Relaxed structures from a DFT study of these cases:
- a single W adatom on W(110)
- a 2-atom W cluster on W(110)
- a 3-atom W cluster on W(110)
- a 4-atom W cluster on W(110)
- a 5-atom W cluster on W(110)
- a 6-atom W cluster on W(110)

They can include metastable forms and reference structures, such as a clean host or a free molecule. Learned potentials proposed many of the starting structures, and made any amorphous part.

A slab (W101), relaxed in PBEsol with the first 48 atoms held:
101
Lattice="10.9275 -7.7269 0 7.285 10.3025 0 0 0 25.1433" pbc="T T F"
W 7.285 -5.151 1.995
W 10.017 -5.151 1.995
W 3.643 -2.575 1.995
W 6.375 -2.575 1.995
W 9.106 -2.575 1.995
W 11.838 -2.575 1.995
W 0 0 1.995
W 2.732 0 1.995
W 5.464 0 1.995
W 8.195 0 1.995
W 10.927 0 1.995
W 13.659 0 1.995
W 1.821 2.575 1.995
W 4.553 2.575 1.995
W 7.285 2.575 1.995
W 10.017 2.575 1.995
W 12.749 2.575 1.995
W 15.481 2.575 1.995
W 3.643 5.151 1.995
W 6.375 5.151 1.995
W 9.106 5.151 1.995
W 11.838 5.151 1.995
W 5.464 7.727 1.995
W 8.195 7.727 1.995
W 9.106 -6.439 4.227
W 5.464 -3.863 4.227
W 8.195 -3.863 4.227
W 10.927 -3.863 4.227
W 1.821 -1.288 4.227
W 4.553 -1.288 4.227
W 7.285 -1.288 4.227
W 10.017 -1.288 4.227
W 12.749 -1.288 4.227
W 0.911 1.288 4.227
W 3.643 1.288 4.227
W 6.375 1.288 4.227
W 9.106 1.288 4.227
W 11.838 1.288 4.227
W 14.57 1.288 4.227
W 2.732 3.863 4.227
W 5.464 3.863 4.227
W 8.195 3.863 4.227
W 10.927 3.863 4.227
W 13.659 3.863 4.227
W 4.553 6.439 4.227
W 7.285 6.44 4.227
W 10.017 6.44 4.227
W 6.375 9.015 4.227
W 6.383 -2.561 6.438
W 2.751 0.016 6.445
W 6.357 5.143 6.441
W 11.824 5.135 6.434
W 7.287 -5.154 6.473
W 10.012 -5.149 6.473
W 12.743 -5.147 6.464
W 3.639 -2.572 6.459
W 9.11 -2.565 6.456
W 11.841 -2.574 6.459
W 14.564 -2.573 6.46
W 0.002 0.005 6.486
W 5.482 0.012 6.45
W 8.211 0.012 6.452
W 10.939 -0.007 6.466
W 13.666 0 6.463
W 4.549 2.582 6.463
W 7.281 2.575 6.464
W 10.01 2.56 6.452
W 12.741 2.564 6.461
W 15.486 2.57 6.485
W 9.088 5.129 6.451
W 5.467 7.725 6.473
W 8.193 7.728 6.464
W 11.821 -6.42 8.641
W 10.922 -3.865 8.616
W 13.657 -3.855 8.615
W 7.297 -1.278 8.64
W 10.028 -1.304 8.609
W 12.757 -1.291 8.614
W 15.475 -1.281 8.617
W 3.639 1.298 8.597
W 6.359 1.284 8.607
W 9.116 1.277 8.589
W 11.864 1.282 8.614
W 14.592 1.29 8.634
W 8.182 3.839 8.608
W 10.925 3.848 8.643
W 5.451 3.882 8.6
W 12.731 6.44 8.609
W 8.204 -3.859 8.714
W 4.551 -1.265 8.686
W 1.825 -1.238 8.675
W 13.66 3.85 8.717
W 16.405 3.849 8.68
W 7.294 6.428 8.656
W 9.982 6.406 8.702
W 6.39 9.016 8.74
W 8.246 7.737 10.561
W 7.126 -5.035 10.728
W 6.29 -2.654 10.665
W 11.871 5.231 10.676
W 10.921 7.663 10.694

A slab (W101), relaxed in RPBE with the first 48 atoms held:
101
Lattice="11.0765 -7.8323 0 7.3843 10.443 0 0 0 25.4863" pbc="T T F"
W 7.384 -5.222 2.023
W 10.153 -5.222 2.023
W 3.692 -2.61 2.023
W 6.462 -2.61 2.023
W 9.231 -2.61 2.023
W 12 -2.61 2.023
W 0 0 2.023
W 2.769 0 2.023
W 5.538 0 2.023
W 8.307 0 2.023
W 11.076 0 2.023
W 13.846 0 2.023
W 1.846 2.61 2.023
W 4.615 2.61 2.023
W 7.384 2.61 2.023
W 10.153 2.61 2.023
W 12.923 2.61 2.023
W 15.692 2.61 2.023
W 3.693 5.222 2.023
W 6.462 5.222 2.023
W 9.231 5.222 2.023
W 12 5.222 2.023
W 5.538 7.832 2.023
W 8.307 7.832 2.023
W 9.231 -6.527 4.284
W 5.538 -3.916 4.284
W 8.307 -3.916 4.284
W 11.076 -3.916 4.284
W 1.846 -1.306 4.284
W 4.615 -1.306 4.284
W 7.384 -1.306 4.284
W 10.153 -1.306 4.284
W 12.923 -1.306 4.284
W 0.923 1.306 4.284
W 3.692 1.306 4.284
W 6.462 1.306 4.284
W 9.231 1.306 4.284
W 12 1.306 4.284
W 14.769 1.306 4.284
W 2.769 3.916 4.284
W 5.538 3.916 4.284
W 8.307 3.916 4.284
W 11.076 3.916 4.284
W 13.846 3.916 4.284
W 4.615 6.527 4.284
W 7.384 6.527 4.284
W 10.153 6.527 4.284
W 6.462 9.138 4.284
W 6.443 -2.639 6.519
W 8.328 0.027 6.519
W 11.093 0.012 6.541
W 7.395 2.632 6.534
W 10.164 2.623 6.539
W 11.992 5.207 6.539
W 14.762 5.202 6.541
W 5.538 7.832 6.549
W 11.059 7.815 6.534
W 11.079 -7.825 6.557
W 10.146 -5.216 6.571
W 9.231 -2.611 6.561
W 11.992 -2.605 6.571
W 14.763 -2.616 6.557
W 2.772 -0.016 6.562
W 5.532 0.005 6.556
W 13.851 -0.004 6.555
W 1.848 2.61 6.577
W 4.631 2.613 6.562
W 12.933 2.603 6.558
W 15.698 2.607 6.555
W 6.455 5.227 6.555
W 9.221 5.228 6.556
W 8.3 7.837 6.555
W 9.243 -6.525 8.743
W 7.369 -1.295 8.689
W 12.925 -1.318 8.743
W 12.02 1.289 8.731
W 14.783 1.295 8.735
W 9.274 1.362 8.721
W 8.288 3.937 8.727
W 11.075 3.917 8.706
W 13.867 3.902 8.731
W 4.612 6.521 8.731
W 7.369 6.538 8.734
W 10.127 6.538 8.727
W 12.884 6.467 8.721
W 6.466 9.143 8.731
W 11.999 -6.508 8.758
W 11.061 -3.905 8.82
W 13.828 -3.921 8.758
W 1.851 -1.284 8.753
W 4.595 -1.328 8.837
W 3.679 1.315 8.813
W 6.476 1.331 8.837
W 5.52 3.905 8.753
W 8.304 -3.917 8.855
W 10.153 -1.302 8.855
W 6.456 -2.461 10.785
W 8.164 -0.046 10.785
W 9.122 -2.534 10.867
W 5.241 0.21 10.888
W 6.729 -0.842 12.599

A slab (W101), relaxed in PBEsol with the first 48 atoms held:
101
Lattice="10.9275 -7.7269 0 7.285 10.3025 0 0 0 25.1433" pbc="T T F"
W 7.285 -5.151 1.995
W 10.017 -5.151 1.995
W 3.643 -2.575 1.995
W 6.375 -2.575 1.995
W 9.106 -2.575 1.995
W 11.838 -2.575 1.995
W 0 0 1.995
W 2.732 0 1.995
W 5.464 0 1.995
W 8.195 0 1.995
W 10.927 0 1.995
W 13.659 0 1.995
W 1.821 2.575 1.995
W 4.553 2.575 1.995
W 7.285 2.575 1.995
W 10.017 2.575 1.995
W 12.749 2.575 1.995
W 15.481 2.575 1.995
W 3.643 5.151 1.995
W 6.375 5.151 1.995
W 9.106 5.151 1.995
W 11.838 5.151 1.995
W 5.464 7.727 1.995
W 8.195 7.727 1.995
W 9.106 -6.439 4.227
W 5.464 -3.863 4.227
W 8.195 -3.863 4.227
W 10.927 -3.863 4.227
W 1.821 -1.288 4.227
W 4.553 -1.288 4.227
W 7.285 -1.288 4.227
W 10.017 -1.288 4.227
W 12.749 -1.288 4.227
W 0.911 1.288 4.227
W 3.643 1.288 4.227
W 6.375 1.288 4.227
W 9.106 1.288 4.227
W 11.838 1.288 4.227
W 14.57 1.288 4.227
W 2.732 3.863 4.227
W 5.464 3.863 4.227
W 8.195 3.863 4.227
W 10.927 3.863 4.227
W 13.659 3.863 4.227
W 4.553 6.439 4.227
W 7.285 6.44 4.227
W 10.017 6.44 4.227
W 6.375 9.015 4.227
W 6.356 -2.602 6.425
W 8.215 0.026 6.425
W 7.293 2.596 6.444
W 10.911 7.712 6.444
W 10.931 -7.719 6.466
W 10.012 -5.146 6.478
W 9.108 -2.577 6.468
W 11.832 -2.572 6.478
W 14.564 -2.581 6.466
W 2.733 -0.014 6.469
W 5.456 0.006 6.462
W 10.943 0.009 6.452
W 13.665 -0.005 6.464
W 1.822 2.575 6.484
W 4.567 2.579 6.469
W 10.027 2.587 6.451
W 12.76 2.568 6.468
W 15.487 2.572 6.464
W 11.831 5.138 6.451
W 14.567 5.134 6.452
W 6.367 5.156 6.465
W 9.097 5.158 6.467
W 5.464 7.727 6.458
W 8.189 7.732 6.465
W 9.118 -6.439 8.627
W 11.834 -6.422 8.642
W 13.642 -3.866 8.642
W 1.825 -1.268 8.638
W 7.271 -1.278 8.551
W 12.752 -1.299 8.627
W 9.151 1.345 8.6
W 11.863 1.273 8.616
W 14.583 1.279 8.619
W 13.682 3.846 8.616
W 5.447 3.853 8.638
W 8.176 3.887 8.613
W 10.926 3.864 8.593
W 4.552 6.434 8.613
W 7.271 6.449 8.619
W 9.988 6.45 8.613
W 12.71 6.378 8.6
W 6.378 9.018 8.613
W 8.191 -3.868 8.729
W 10.91 -3.851 8.699
W 4.531 -1.311 8.707
W 10.02 -1.282 8.729
W 3.625 1.3 8.684
W 6.389 1.317 8.707
W 6.352 -2.424 10.619
W 8.045 -0.03 10.619
W 8.983 -2.488 10.713
W 5.145 0.226 10.73
W 6.616 -0.816 12.395

A slab (W102, net moment 1.2 μB), relaxed in r2SCAN+rVV10 with the first 48 atoms held:
102
Lattice="10.9521 -7.7443 0 7.3014 10.3257 0 0 0 25.2" pbc="T T F"
W 7.301 -5.163 2
W 10.039 -5.163 2
W 3.651 -2.581 2
W 6.389 -2.581 2
W 9.127 -2.581 2
W 11.865 -2.581 2
W 0 0 2
W 2.738 0 2
W 5.476 0 2
W 8.214 0 2
W 10.952 0 2
W 13.69 0 2
W 1.825 2.581 2
W 4.563 2.581 2
W 7.301 2.581 2
W 10.039 2.581 2
W 12.778 2.581 2
W 15.516 2.581 2
W 3.651 5.163 2
W 6.389 5.163 2
W 9.127 5.163 2
W 11.865 5.163 2
W 5.476 7.744 2
W 8.214 7.744 2
W 9.127 -6.454 4.236
W 5.476 -3.872 4.236
W 8.214 -3.872 4.236
W 10.952 -3.872 4.236
W 1.825 -1.291 4.236
W 4.563 -1.291 4.236
W 7.301 -1.291 4.236
W 10.039 -1.291 4.236
W 12.778 -1.291 4.236
W 0.913 1.291 4.236
W 3.651 1.291 4.236
W 6.389 1.291 4.236
W 9.127 1.291 4.236
W 11.865 1.291 4.236
W 14.603 1.291 4.236
W 2.738 3.872 4.236
W 5.476 3.872 4.236
W 8.214 3.872 4.236
W 10.952 3.872 4.236
W 13.69 3.872 4.236
W 4.563 6.454 4.236
W 7.301 6.454 4.236
W 10.039 6.454 4.236
W 6.389 9.035 4.236
W 10.963 -7.726 6.455
W 7.306 -5.162 6.501
W 10.052 -5.151 6.477
W 3.651 -2.582 6.488
W 6.385 -2.58 6.489
W 9.123 -2.577 6.48
W 11.854 -2.577 6.484
W 14.586 -2.592 6.471
W 2.752 0.017 6.457
W 5.488 0.014 6.471
W 8.22 0 6.479
W 10.947 0 6.479
W 13.678 -0.014 6.471
W 16.415 -0.017 6.457
W 1.844 2.594 6.477
W 4.58 2.592 6.471
W 7.312 2.577 6.484
W 10.044 2.577 6.48
W 12.782 2.58 6.489
W 15.515 2.582 6.488
W 6.371 5.15 6.477
W 9.114 5.151 6.477
W 11.86 5.162 6.5
W 8.203 7.726 6.455
W 10.929 -3.871 8.637
W 13.683 -3.861 8.619
W 1.82 -1.286 8.648
W 7.3 -1.306 8.643
W 10.029 -1.284 8.643
W 12.757 -1.27 8.636
W 6.409 1.27 8.636
W 9.137 1.284 8.643
W 11.866 1.306 8.643
W 5.484 3.861 8.619
W 8.237 3.871 8.637
W 6.394 9.03 8.648
W 9.13 -6.455 8.748
W 11.877 -6.415 8.706
W 8.201 -3.877 8.655
W 4.583 -1.29 8.731
W 15.496 -1.294 8.667
W 3.671 1.294 8.667
W 14.583 1.29 8.731
W 10.965 3.876 8.655
W 13.678 3.889 8.709
W 7.29 6.415 8.706
W 12.789 6.437 8.709
W 10.036 6.455 8.748
W 3.555 -2.47 10.737
W 2.679 -0.077 10.693
W 15.612 2.47 10.738
W 5.535 7.821 10.693
W 8.207 7.833 10.754
W 7.309 10.236 10.753

A slab (W102), relaxed in r2SCAN+rVV10 with the first 48 atoms held:
102
Lattice="10.9521 -7.7443 0 7.3014 10.3257 0 0 0 25.2" pbc="T T F"
W 7.301 -5.163 2
W 10.039 -5.163 2
W 3.651 -2.581 2
W 6.389 -2.581 2
W 9.127 -2.581 2
W 11.865 -2.581 2
W 0 0 2
W 2.738 0 2
W 5.476 0 2
W 8.214 0 2
W 10.952 0 2
W 13.69 0 2
W 1.825 2.581 2
W 4.563 2.581 2
W 7.301 2.581 2
W 10.039 2.581 2
W 12.778 2.581 2
W 15.516 2.581 2
W 3.651 5.163 2
W 6.389 5.163 2
W 9.127 5.163 2
W 11.865 5.163 2
W 5.476 7.744 2
W 8.214 7.744 2
W 9.127 -6.454 4.236
W 5.476 -3.872 4.236
W 8.214 -3.872 4.236
W 10.952 -3.872 4.236
W 1.825 -1.291 4.236
W 4.563 -1.291 4.236
W 7.301 -1.291 4.236
W 10.039 -1.291 4.236
W 12.778 -1.291 4.236
W 0.913 1.291 4.236
W 3.651 1.291 4.236
W 6.389 1.291 4.236
W 9.127 1.291 4.236
W 11.865 1.291 4.236
W 14.603 1.291 4.236
W 2.738 3.872 4.236
W 5.476 3.872 4.236
W 8.214 3.872 4.236
W 10.952 3.872 4.236
W 13.69 3.872 4.236
W 4.563 6.454 4.236
W 7.301 6.454 4.236
W 10.039 6.454 4.236
W 6.389 9.035 4.236
W 10.954 -7.74 6.486
W 10.056 -5.153 6.46
W 7.323 -5.147 6.471
W 3.653 -2.564 6.474
W 6.393 -2.573 6.47
W 9.129 -2.582 6.485
W 11.871 -2.586 6.482
W 2.734 0.002 6.481
W 5.466 0.005 6.486
W 8.203 -0.008 6.469
W 10.94 -0.017 6.466
W 13.669 -0.012 6.471
W 1.831 2.581 6.478
W 4.559 2.58 6.48
W 7.287 2.573 6.468
W 10.024 2.562 6.455
W 12.786 2.575 6.487
W 15.515 2.585 6.484
W 3.656 5.16 6.482
W 6.392 5.159 6.489
W 9.123 5.166 6.484
W 11.88 5.18 6.456
W 5.476 7.739 6.495
W 8.214 7.747 6.5
W 8.229 -3.857 8.646
W 10.967 -3.893 8.626
W 5.51 -3.817 8.626
W 4.542 -1.285 8.648
W 7.298 -1.285 8.622
W 10.056 -1.3 8.639
W 12.789 -1.286 8.641
W 9.083 1.24 8.628
W 0.914 1.278 8.638
W 3.644 1.292 8.641
W 6.372 1.309 8.644
W 2.744 3.874 8.638
W 5.475 3.883 8.646
W 10.964 3.86 8.624
W 9.12 -6.448 8.68
W 11.845 1.257 8.725
W 14.617 1.252 8.714
W 8.202 3.873 8.739
W 4.593 6.448 8.66
W 7.314 6.448 8.735
W 10.038 6.455 8.746
W 6.384 9.021 8.745
W 9.1 9.031 8.66
W 13.717 3.904 8.782
W 15.54 2.527 10.622
W 10.102 2.667 10.72
W 11.825 5.067 10.698
W 12.947 2.479 10.805
W 9.194 5.093 10.75
W 11.417 3.56 12.536

A slab (W102), relaxed in RPBE with the first 48 atoms held:
102
Lattice="11.0765 -7.8323 0 7.3843 10.443 0 0 0 25.4863" pbc="T T F"
W 7.384 -5.222 2.023
W 10.153 -5.222 2.023
W 3.692 -2.61 2.023
W 6.462 -2.61 2.023
W 9.231 -2.61 2.023
W 12 -2.61 2.023
W 0 0 2.023
W 2.769 0 2.023
W 5.538 0 2.023
W 8.307 0 2.023
W 11.076 0 2.023
W 13.846 0 2.023
W 1.846 2.61 2.023
W 4.615 2.61 2.023
W 7.384 2.61 2.023
W 10.153 2.61 2.023
W 12.923 2.61 2.023
W 15.692 2.61 2.023
W 3.693 5.222 2.023
W 6.462 5.222 2.023
W 9.231 5.222 2.023
W 12 5.222 2.023
W 5.538 7.832 2.023
W 8.307 7.832 2.023
W 9.231 -6.527 4.284
W 5.538 -3.916 4.284
W 8.307 -3.916 4.284
W 11.076 -3.916 4.284
W 1.846 -1.306 4.284
W 4.615 -1.306 4.284
W 7.384 -1.306 4.284
W 10.153 -1.306 4.284
W 12.923 -1.306 4.284
W 0.923 1.306 4.284
W 3.692 1.306 4.284
W 6.462 1.306 4.284
W 9.231 1.306 4.284
W 12 1.306 4.284
W 14.769 1.306 4.284
W 2.769 3.916 4.284
W 5.538 3.916 4.284
W 8.307 3.916 4.284
W 11.076 3.916 4.284
W 13.846 3.916 4.284
W 4.615 6.527 4.284
W 7.384 6.527 4.284
W 10.153 6.527 4.284
W 6.462 9.138 4.284
W 10.168 -5.211 6.549
W 14.751 -2.623 6.541
W 0.014 0.019 6.528
W 2.784 0.02 6.528
W 5.549 0.015 6.542
W 8.313 -0.001 6.55
W 11.071 0.001 6.55
W 13.835 -0.015 6.542
W 1.867 2.623 6.548
W 4.633 2.623 6.541
W 6.441 5.209 6.548
W 9.216 5.211 6.549
W 5.524 7.812 6.528
W 8.294 7.814 6.528
W 7.389 -5.221 6.575
W 3.691 -2.61 6.565
W 6.455 -2.609 6.562
W 9.226 -2.607 6.552
W 11.989 -2.607 6.555
W 7.395 2.607 6.555
W 10.158 2.608 6.552
W 12.928 2.609 6.562
W 15.693 2.61 6.565
W 11.995 5.221 6.575
W 8.297 -3.918 8.745
W 11.055 -3.912 8.726
W 13.839 -3.905 8.707
W 1.84 -1.301 8.746
W 7.383 -1.317 8.731
W 10.144 -1.298 8.732
W 12.902 -1.286 8.724
W 6.482 1.286 8.724
W 9.24 1.298 8.732
W 12.001 1.317 8.731
W 5.545 3.905 8.707
W 8.329 3.913 8.726
W 11.086 3.918 8.745
W 6.467 9.134 8.745
W 9.232 -6.527 8.845
W 12.011 -6.484 8.803
W 4.639 -1.305 8.83
W 15.671 -1.309 8.764
W 3.713 1.309 8.765
W 14.745 1.305 8.83
W 13.831 3.934 8.8
W 7.373 6.484 8.804
W 10.152 6.527 8.846
W 12.938 6.509 8.8
W 2.709 -0.071 10.81
W 5.599 7.901 10.807
W 3.586 -2.491 10.86
W 15.799 2.49 10.86
W 8.294 7.926 10.866
W 7.399 10.354 10.865

A slab (W102), relaxed in PBEsol with the first 48 atoms held:
102
Lattice="10.9275 -7.7269 0 7.285 10.3025 0 0 0 25.1433" pbc="T T F"
W 7.285 -5.151 1.995
W 10.017 -5.151 1.995
W 3.643 -2.575 1.995
W 6.375 -2.575 1.995
W 9.106 -2.575 1.995
W 11.838 -2.575 1.995
W 0 0 1.995
W 2.732 0 1.995
W 5.464 0 1.995
W 8.195 0 1.995
W 10.927 0 1.995
W 13.659 0 1.995
W 1.821 2.575 1.995
W 4.553 2.575 1.995
W 7.285 2.575 1.995
W 10.017 2.575 1.995
W 12.749 2.575 1.995
W 15.481 2.575 1.995
W 3.643 5.151 1.995
W 6.375 5.151 1.995
W 9.106 5.151 1.995
W 11.838 5.151 1.995
W 5.464 7.727 1.995
W 8.195 7.727 1.995
W 9.106 -6.439 4.227
W 5.464 -3.863 4.227
W 8.195 -3.863 4.227
W 10.927 -3.863 4.227
W 1.821 -1.288 4.227
W 4.553 -1.288 4.227
W 7.285 -1.288 4.227
W 10.017 -1.288 4.227
W 12.749 -1.288 4.227
W 0.911 1.288 4.227
W 3.643 1.288 4.227
W 6.375 1.288 4.227
W 9.106 1.288 4.227
W 11.838 1.288 4.227
W 14.57 1.288 4.227
W 2.732 3.863 4.227
W 5.464 3.863 4.227
W 8.195 3.863 4.227
W 10.927 3.863 4.227
W 13.659 3.863 4.227
W 4.553 6.439 4.227
W 7.285 6.44 4.227
W 10.017 6.44 4.227
W 6.375 9.015 4.227
W 0.014 0.019 6.435
W 2.745 0.02 6.435
W 5.45 7.707 6.435
W 8.182 7.708 6.435
W 7.288 -5.15 6.484
W 10.029 -5.141 6.459
W 3.643 -2.576 6.472
W 6.369 -2.576 6.471
W 9.101 -2.573 6.461
W 11.828 -2.572 6.465
W 14.553 -2.586 6.453
W 5.473 0.012 6.452
W 8.2 -0.001 6.459
W 10.923 0.001 6.459
W 13.65 -0.012 6.452
W 1.84 2.589 6.459
W 4.57 2.586 6.453
W 7.295 2.572 6.465
W 10.022 2.573 6.461
W 12.754 2.576 6.471
W 15.48 2.576 6.472
W 6.356 5.138 6.459
W 9.094 5.141 6.459
W 11.835 5.15 6.484
W 8.187 -3.863 8.63
W 10.907 -3.854 8.613
W 13.652 -3.851 8.594
W 1.816 -1.283 8.615
W 7.286 -1.297 8.615
W 10.01 -1.279 8.615
W 12.728 -1.268 8.609
W 15.458 -1.294 8.644
W 3.665 1.294 8.644
W 6.395 1.268 8.609
W 9.113 1.279 8.615
W 11.837 1.298 8.615
W 5.471 3.851 8.594
W 8.216 3.855 8.612
W 10.936 3.863 8.63
W 6.38 9.01 8.615
W 9.108 -6.433 8.717
W 11.851 -6.39 8.681
W 4.578 -1.286 8.705
W 14.545 1.286 8.705
W 13.645 3.879 8.683
W 7.272 6.39 8.681
W 10.015 6.433 8.717
W 12.763 6.424 8.683
W 3.527 -2.457 10.701
W 2.671 -0.064 10.656
W 15.596 2.457 10.701
W 5.525 7.791 10.656
W 8.175 7.815 10.71
W 7.305 10.214 10.71

A slab (W102), relaxed in RPBE with the first 48 atoms held:
102
Lattice="11.0765 -7.8323 0 7.3843 10.443 0 0 0 25.4863" pbc="T T F"
W 7.384 -5.222 2.023
W 10.153 -5.222 2.023
W 3.692 -2.61 2.023
W 6.462 -2.61 2.023
W 9.231 -2.61 2.023
W 12 -2.61 2.023
W 0 0 2.023
W 2.769 0 2.023
W 5.538 0 2.023
W 8.307 0 2.023
W 11.076 0 2.023
W 13.846 0 2.023
W 1.846 2.61 2.023
W 4.615 2.61 2.023
W 7.384 2.61 2.023
W 10.153 2.61 2.023
W 12.923 2.61 2.023
W 15.692 2.61 2.023
W 3.693 5.222 2.023
W 6.462 5.222 2.023
W 9.231 5.222 2.023
W 12 5.222 2.023
W 5.538 7.832 2.023
W 8.307 7.832 2.023
W 9.231 -6.527 4.284
W 5.538 -3.916 4.284
W 8.307 -3.916 4.284
W 11.076 -3.916 4.284
W 1.846 -1.306 4.284
W 4.615 -1.306 4.284
W 7.384 -1.306 4.284
W 10.153 -1.306 4.284
W 12.923 -1.306 4.284
W 0.923 1.306 4.284
W 3.692 1.306 4.284
W 6.462 1.306 4.284
W 9.231 1.306 4.284
W 12 1.306 4.284
W 14.769 1.306 4.284
W 2.769 3.916 4.284
W 5.538 3.916 4.284
W 8.307 3.916 4.284
W 11.076 3.916 4.284
W 13.846 3.916 4.284
W 4.615 6.527 4.284
W 7.384 6.527 4.284
W 10.153 6.527 4.284
W 6.462 9.138 4.284
W 7.406 -5.205 6.544
W 10.17 -5.211 6.53
W 3.696 -2.594 6.546
W 6.466 -2.602 6.541
W 8.296 -0.009 6.54
W 11.063 -0.016 6.538
W 13.821 -0.011 6.545
W 1.851 2.61 6.55
W 7.371 2.601 6.54
W 10.137 2.589 6.528
W 12.017 5.241 6.53
W 11.076 -7.828 6.56
W 9.233 -2.611 6.557
W 12.006 -2.615 6.555
W 2.764 0.001 6.553
W 5.527 0.006 6.559
W 4.611 2.61 6.551
W 12.93 2.605 6.567
W 15.689 2.615 6.561
W 3.698 5.22 6.554
W 6.466 5.217 6.563
W 9.228 5.224 6.559
W 5.538 7.827 6.57
W 8.308 7.834 6.574
W 5.573 -3.859 8.727
W 8.326 -3.896 8.732
W 11.092 -3.937 8.717
W 4.594 -1.297 8.737
W 7.38 -1.299 8.711
W 10.169 -1.316 8.728
W 12.93 -1.303 8.73
W 0.926 1.296 8.728
W 3.685 1.308 8.732
W 6.443 1.322 8.733
W 9.185 1.253 8.727
W 2.773 3.917 8.728
W 5.537 3.92 8.736
W 11.086 3.904 8.718
W 4.643 6.516 8.749
W 9.224 -6.521 8.778
W 11.981 1.271 8.829
W 14.783 1.264 8.815
W 8.292 3.915 8.838
W 7.395 6.521 8.825
W 10.151 6.531 8.845
W 6.46 9.121 8.836
W 9.206 9.135 8.75
W 13.876 3.955 8.888
W 15.719 2.55 10.741
W 10.221 2.7 10.843
W 11.954 5.121 10.822
W 13.103 2.516 10.933
W 9.3 5.148 10.868
W 11.55 3.596 12.686

A slab (W102), relaxed in PBEsol with the first 48 atoms held:
102
Lattice="10.9275 -7.7269 0 7.285 10.3025 0 0 0 25.1433" pbc="T T F"
W 7.285 -5.151 1.995
W 10.017 -5.151 1.995
W 3.643 -2.575 1.995
W 6.375 -2.575 1.995
W 9.106 -2.575 1.995
W 11.838 -2.575 1.995
W 0 0 1.995
W 2.732 0 1.995
W 5.464 0 1.995
W 8.195 0 1.995
W 10.927 0 1.995
W 13.659 0 1.995
W 1.821 2.575 1.995
W 4.553 2.575 1.995
W 7.285 2.575 1.995
W 10.017 2.575 1.995
W 12.749 2.575 1.995
W 15.481 2.575 1.995
W 3.643 5.151 1.995
W 6.375 5.151 1.995
W 9.106 5.151 1.995
W 11.838 5.151 1.995
W 5.464 7.727 1.995
W 8.195 7.727 1.995
W 9.106 -6.439 4.227
W 5.464 -3.863 4.227
W 8.195 -3.863 4.227
W 10.927 -3.863 4.227
W 1.821 -1.288 4.227
W 4.553 -1.288 4.227
W 7.285 -1.288 4.227
W 10.017 -1.288 4.227
W 12.749 -1.288 4.227
W 0.911 1.288 4.227
W 3.643 1.288 4.227
W 6.375 1.288 4.227
W 9.106 1.288 4.227
W 11.838 1.288 4.227
W 14.57 1.288 4.227
W 2.732 3.863 4.227
W 5.464 3.863 4.227
W 8.195 3.863 4.227
W 10.927 3.863 4.227
W 13.659 3.863 4.227
W 4.553 6.439 4.227
W 7.285 6.44 4.227
W 10.017 6.44 4.227
W 6.375 9.015 4.227
W 10.032 -5.144 6.442
W 10.916 -0.014 6.449
W 10.002 2.556 6.434
W 11.854 5.169 6.438
W 7.304 -5.137 6.454
W 3.644 -2.561 6.457
W 6.379 -2.568 6.453
W 9.109 -2.576 6.468
W 11.845 -2.58 6.465
W 0 0.001 6.469
W 2.726 0 6.463
W 5.453 0.006 6.469
W 8.185 -0.008 6.451
W 13.639 -0.009 6.455
W 1.825 2.575 6.459
W 4.549 2.575 6.46
W 7.273 2.569 6.451
W 12.757 2.57 6.473
W 15.479 2.579 6.467
W 6.378 5.149 6.471
W 3.649 5.151 6.464
W 9.103 5.154 6.465
W 5.465 7.722 6.477
W 8.195 7.729 6.481
W 10.942 -3.882 8.603
W 5.499 -3.806 8.608
W 8.216 -3.842 8.619
W 4.532 -1.276 8.622
W 7.281 -1.281 8.597
W 10.033 -1.3 8.615
W 12.755 -1.288 8.617
W 9.06 1.236 8.608
W 0.917 1.282 8.611
W 3.637 1.291 8.616
W 6.353 1.303 8.619
W 2.734 3.864 8.611
W 5.46 3.865 8.62
W 10.935 3.851 8.585
W 4.579 6.427 8.634
W 9.086 9.015 8.635
W 9.103 -6.431 8.655
W 11.817 1.249 8.701
W 14.583 1.243 8.684
W 8.178 3.861 8.711
W 7.296 6.432 8.702
W 10.015 6.447 8.717
W 6.376 9.001 8.712
W 13.691 3.9 8.755
W 15.493 2.526 10.589
W 10.083 2.652 10.681
W 9.183 5.075 10.713
W 11.804 5.056 10.659
W 12.924 2.47 10.774
W 11.391 3.551 12.492
